Relaxed crystal structures

CrRuB8 (P21/c), relaxed in r2SCAN:
{"group": "P2_1/c", "cell": {"a": 5.999, "b": 5.478, "c": 5.619, "beta": 122.28}, "sites": [["Cr", "2a", 0, 0, 0], ["Ru", "2b", 0.5, 0, 0], ["B", "4e", 0.0757, 0.6345, 0.1617], ["B", "4e", 0.589, 0.6279, 0.1655], ["B", "4e", 0.1052, 0.3171, 0.2243], ["B", "4e", 0.6262, 0.3232, 0.2348]]}

PtRuO4 (Cmmm), relaxed in r2SCAN:
{"group": "Cmmm", "cell": {"a": 6.388, "b": 6.422, "c": 3.136}, "sites": [["Pt", "2a", 0, 0, 0], ["Ru", "2c", 0.5, 0, 0.5], ["O", "4g", 0.3114, 0, 0], ["O", "4j", 0, 0.1944, 0.5]]}

ZnPt2Ru3O12 (Cmmm), relaxed in r2SCAN:
{"group": "Cmmm", "cell": {"a": 6.442, "b": 6.373, "c": 9.346}, "sites": [["Zn", "2a", 0, 0, 0], ["Pt", "4k", 0, 0, 0.3317], ["Ru", "2c", 0.5, 0, 0.5], ["Ru", "4l", 0, 0.5, 0.1655], ["O", "4g", 0.3179, 0, 0], ["O", "8o", 0.3093, 0, 0.3335], ["O", "4j", 0, 0.196, 0.5], ["O", "8n", 0, 0.1991, 0.1686]]}

RuOsB2 (P-6m2), relaxed in r2SCAN:
{"group": "P-6m2", "cell": {"a": 2.871, "c": 5.71}, "sites": [["Ru", "1a", 0, 0, 0], ["Os", "1b", 0, 0, 0.5], ["B", "2h", "1/3", "2/3", 0.2484]]}

MoRuB8 (Pmma), relaxed in r2SCAN:
{"group": "Pmma", "cell": {"a": 10.8, "b": 2.93, "c": 5.078}, "sites": [["Mo", "2e", 0.25, 0, 0.1689], ["Ru", "2f", 0.25, 0.5, 0.6639], ["B", "4i", 0.1153, 0, 0.8347], ["B", "4j", 0.1134, 0.5, 0.332], ["B", "4i", 0.0408, 0, 0.1683], ["B", "4j", 0.0439, 0.5, 0.6647]]}

Zn2PtRu3O12 (Cmmm), relaxed in r2SCAN:
{"group": "Cmmm", "cell": {"a": 6.538, "b": 6.364, "c": 9.211}, "sites": [["Pt", "2a", 0, 0, 0], ["Zn", "4k", 0, 0, 0.336], ["Ru", "2c", 0.5, 0, 0.5], ["Ru", "4l", 0, 0.5, 0.1662], ["O", "4g", 0.3033, 0, 0], ["O", "8o", 0.3148, 0, 0.3301], ["O", "4j", 0, 0.2151, 0.5], ["O", "8n", 0, 0.2011, 0.1632]]}

CaCu3Pt2Ru2O12 (Pmmn), relaxed in r2SCAN:
{"group": "Pmmn", "origin": 1, "cell": {"a": 7.453, "b": 7.459, "c": 7.484}, "sites": [["Ca", "2a", 0, 0, 0.7543], ["Cu", "2a", 0, 0, 0.2568], ["Cu", "2b", 0, 0.5, 0.7494], ["Cu", "2b", 0, 0.5, 0.2574], ["Pt", "4c", 0.25, 0.25, 0], ["Ru", "4d", 0.25, 0.25, 0.5], ["O", "4e", 0, 0.1706, 0.0636], ["O", "4e", 0, 0.173, 0.4489], ["O", "4f", 0.3015, 0, 0.9095], ["O", "4f", 0.3096, 0, 0.5683], ["O", "8g", 0.173, 0.3074, 0.748]]}

CdPt2Ru3O12 (Cmmm), relaxed in r2SCAN:
{"group": "Cmmm", "cell": {"a": 6.532, "b": 6.447, "c": 9.481}, "sites": [["Cd", "2a", 0, 0, 0], ["Pt", "4k", 0, 0, 0.3376], ["Ru", "2c", 0.5, 0, 0.5], ["Ru", "4l", 0, 0.5, 0.1695], ["O", "4g", 0.3272, 0, 0], ["O", "8o", 0.3082, 0, 0.3376], ["O", "4j", 0, 0.1975, 0.5], ["O", "8n", 0, 0.2061, 0.1823]]}

ZnPt2Ru3O12 (P-421m), relaxed in r2SCAN:
{"group": "P-42_1m", "cell": {"a": 4.54, "c": 18.619}, "sites": [["Ru", "2c", 0, 0.5, 0.0388], ["Ru", "2c", 0, 0.5, 0.2046], ["Pt", "2c", 0, 0.5, 0.3729], ["Pt", "2c", 0, 0.5, 0.5428], ["Ru", "2c", 0, 0.5, 0.712], ["Zn", "2c", 0, 0.5, 0.876], ["O", "4e", 0.2997, 0.7997, 0.0372], ["O", "4e", 0.2952, 0.7952, 0.2124], ["O", "4e", 0.3097, 0.8097, 0.3718], ["O", "4e", 0.3086, 0.8086, 0.5422], ["O", "4e", 0.3058, 0.8058, 0.7111], ["O", "4e", 0.3127, 0.8127, 0.8774]]}

ZnPt2Ru3O12 (Cmm2), relaxed in r2SCAN:
{"group": "Cmm2", "cell": {"a": 6.392, "b": 6.427, "c": 9.339}, "sites": [["Zn", "2a", 0, 0, 0], ["Pt", "2b", 0, 0.5, 0.1708], ["Pt", "2b", 0, 0.5, 0.5054], ["Ru", "2a", 0, 0, 0.3317], ["Ru", "2a", 0, 0, 0.6706], ["Ru", "2b", 0, 0.5, 0.8402], ["O", "4d", 0.1883, 0, 0.5027], ["O", "4d", 0.1921, 0, 0.1751], ["O", "4d", 0.2046, 0, 0.8227], ["O", "4e", 0, 0.3049, 0.3381], ["O", "4e", 0, 0.305, 0.6713], ["O", "4e", 0, 0.3111, 0.0009]]}
